Relaxed structures: Fm-3m Au(111) on P21/m HfS3(001)

10 cells of Au(111) on 4 of HfS3(001), with [1-21] along [100]; the film is strained by +1.2% and −1.2% in the plane and +0.0% along its normal. The learned potential PET-MAD placed the film on the substrate, for up to three pairs of terminations. DFT then relaxed up to 6 Å on each side of the interface, with the rest of the substrate held and the rest of the film rigid, and the same atoms of each slab alone.

The interface (Au50Hf24S72), relaxed in r2SCAN+rVV10:
146
Lattice="0 5.0957 0 -14.3635 0 0 0 0 50.4" pbc="T T F"
S -13.471 1.917 7.193
S -9.88 1.917 7.193
S -6.289 1.917 7.193
S -2.698 1.917 7.193
S -13.464 4.937 7.184
S -9.873 4.937 7.184
S -6.282 4.937 7.184
S -2.691 4.937 7.184
Hf -11.672 0.877 8.742
Hf -8.081 0.877 8.742
Hf -4.49 0.877 8.742
Hf -0.899 0.877 8.742
S -11.671 3.425 9.643
S -8.081 3.425 9.643
S -4.49 3.425 9.643
S -0.899 3.425 9.643
S -13.467 0.874 10.591
S -9.876 0.874 10.591
S -6.285 0.874 10.591
S -2.694 0.874 10.591
Hf -13.466 3.424 11.488
Hf -9.875 3.424 11.488
Hf -6.284 3.424 11.488
Hf -2.693 3.424 11.488
S -11.67 2.38 13.033
S -8.079 2.38 13.033
S -4.489 2.38 13.033
S -0.898 2.38 13.033
S -11.67 4.452 13.049
S -8.079 4.452 13.049
S -4.489 4.452 13.049
S -0.898 4.452 13.049
S -13.466 1.025 16.091
S -9.875 1.025 16.091
S -6.284 1.025 16.091
S -2.693 1.025 16.091
S -13.466 3.098 16.106
S -9.875 3.098 16.106
S -6.284 3.098 16.106
S -2.693 3.098 16.106
Hf -11.67 2.054 17.652
Hf -8.079 2.054 17.652
Hf -4.489 2.054 17.652
Hf -0.898 2.054 17.652
S -11.67 4.603 18.553
S -8.079 4.603 18.553
S -4.489 4.603 18.553
S -0.898 4.603 18.553
S -13.466 2.053 19.505
S -9.875 2.053 19.505
S -6.284 2.053 19.505
S -2.693 2.053 19.505
Hf -13.466 4.602 20.406
Hf -9.875 4.602 20.406
Hf -6.284 4.602 20.406
Hf -2.693 4.602 20.406
S -11.67 0.535 21.967
S -8.079 0.535 21.967
S -4.489 0.535 21.967
S -0.898 0.535 21.967
S -11.67 3.558 21.952
S -8.079 3.558 21.952
S -4.489 3.558 21.952
S -0.898 3.558 21.952
S -13.466 2.203 25.009
S -9.875 2.203 25.009
S -6.284 2.203 25.009
S -2.693 2.203 25.009
S -13.466 4.276 25.025
S -9.875 4.276 25.025
S -6.284 4.276 25.025
S -2.693 4.276 25.025
Hf -11.67 3.232 26.57
Hf -8.079 3.232 26.57
Hf -4.489 3.232 26.57
Hf -0.898 3.232 26.57
S -11.669 0.685 27.465
S -8.08 0.685 27.465
S -4.488 0.686 27.465
S -0.898 0.686 27.465
S -13.466 3.234 28.429
S -9.875 3.241 28.43
S -6.284 3.233 28.429
S -2.693 3.226 28.431
Hf -13.466 0.687 29.313
Hf -9.875 0.702 29.315
Hf -6.284 0.686 29.313
Hf -2.693 0.671 29.316
S -11.695 1.748 30.866
S -8.054 1.747 30.867
S -4.467 1.706 30.902
S -0.921 1.707 30.902
S -4.513 4.722 30.867
S -0.871 4.723 30.868
S -11.648 4.764 30.903
S -8.103 4.763 30.902
Au -4.138 1.968 33.731
Au -1.273 1.968 33.731
Au -11.319 4.49 33.729
Au -8.456 4.49 33.729
Au -12.768 1.959 33.768
Au -9.887 1.952 33.795
Au -7.007 1.959 33.767
Au -14.186 4.498 33.766
Au -5.588 4.498 33.767
Au -2.705 4.504 33.793
Au -14.201 1.104 36.116
Au -11.328 1.096 36.127
Au -8.448 1.096 36.127
Au -5.575 1.104 36.116
Au -2.706 1.114 36.109
Au -4.145 3.646 36.13
Au -1.267 3.646 36.13
Au -12.757 3.652 36.12
Au -9.888 3.661 36.112
Au -7.019 3.652 36.121
Au -12.761 0.234 38.461
Au -9.888 0.234 38.461
Au -7.016 0.234 38.461
Au -4.143 0.234 38.461
Au -1.27 0.234 38.461
Au -14.197 2.782 38.461
Au -11.325 2.782 38.461
Au -8.452 2.782 38.461
Au -5.579 2.782 38.461
Au -2.707 2.782 38.461
Au -12.761 1.923 40.832
Au -9.888 1.923 40.832
Au -7.015 1.923 40.832
Au -4.143 1.923 40.832
Au -1.27 1.923 40.832
Au -14.197 4.471 40.832
Au -11.324 4.471 40.832
Au -8.452 4.471 40.832
Au -5.579 4.471 40.832
Au -2.706 4.471 40.832
Au -14.195 1.07 43.259
Au -11.323 1.07 43.259
Au -8.45 1.07 43.259
Au -5.577 1.07 43.259
Au -2.705 1.07 43.259
Au -12.759 3.618 43.259
Au -9.886 3.618 43.259
Au -7.014 3.618 43.259
Au -4.141 3.618 43.259
Au -1.268 3.618 43.259

The strained slab of Fm-3m Au(111) alone (Au50), relaxed in r2SCAN+rVV10:
50
Lattice="0 5.0957 0 -14.3635 0 0 0 0 23.04" pbc="T T F"
Au -12.758 1.961 6.797
Au -9.886 1.96 6.797
Au -7.013 1.96 6.798
Au -4.141 1.96 6.798
Au -1.268 1.961 6.798
Au -14.195 4.509 6.798
Au -11.322 4.509 6.797
Au -8.45 4.508 6.798
Au -5.577 4.508 6.798
Au -2.704 4.509 6.798
Au -14.198 1.099 9.185
Au -11.325 1.098 9.185
Au -8.453 1.099 9.185
Au -5.58 1.098 9.185
Au -2.707 1.098 9.185
Au -12.761 3.646 9.185
Au -9.889 3.646 9.185
Au -7.016 3.646 9.185
Au -4.144 3.646 9.185
Au -1.271 3.647 9.185
Au -12.764 0.238 11.527
Au -9.892 0.238 11.527
Au -7.019 0.238 11.527
Au -4.146 0.238 11.527
Au -1.273 0.238 11.527
Au -14.2 2.786 11.527
Au -11.328 2.786 11.527
Au -8.455 2.786 11.527
Au -5.582 2.786 11.527
Au -2.71 2.786 11.527
Au -12.764 1.927 13.898
Au -9.891 1.927 13.898
Au -7.019 1.927 13.898
Au -4.146 1.927 13.898
Au -1.273 1.927 13.898
Au -14.2 4.475 13.898
Au -11.328 4.475 13.898
Au -8.455 4.475 13.898
Au -5.582 4.475 13.898
Au -2.709 4.475 13.898
Au -14.199 1.074 16.326
Au -11.326 1.074 16.326
Au -8.453 1.074 16.326
Au -5.581 1.074 16.326
Au -2.708 1.074 16.326
Au -12.762 3.622 16.326
Au -9.89 3.622 16.326
Au -7.017 3.622 16.326
Au -4.144 3.622 16.326
Au -1.272 3.622 16.326
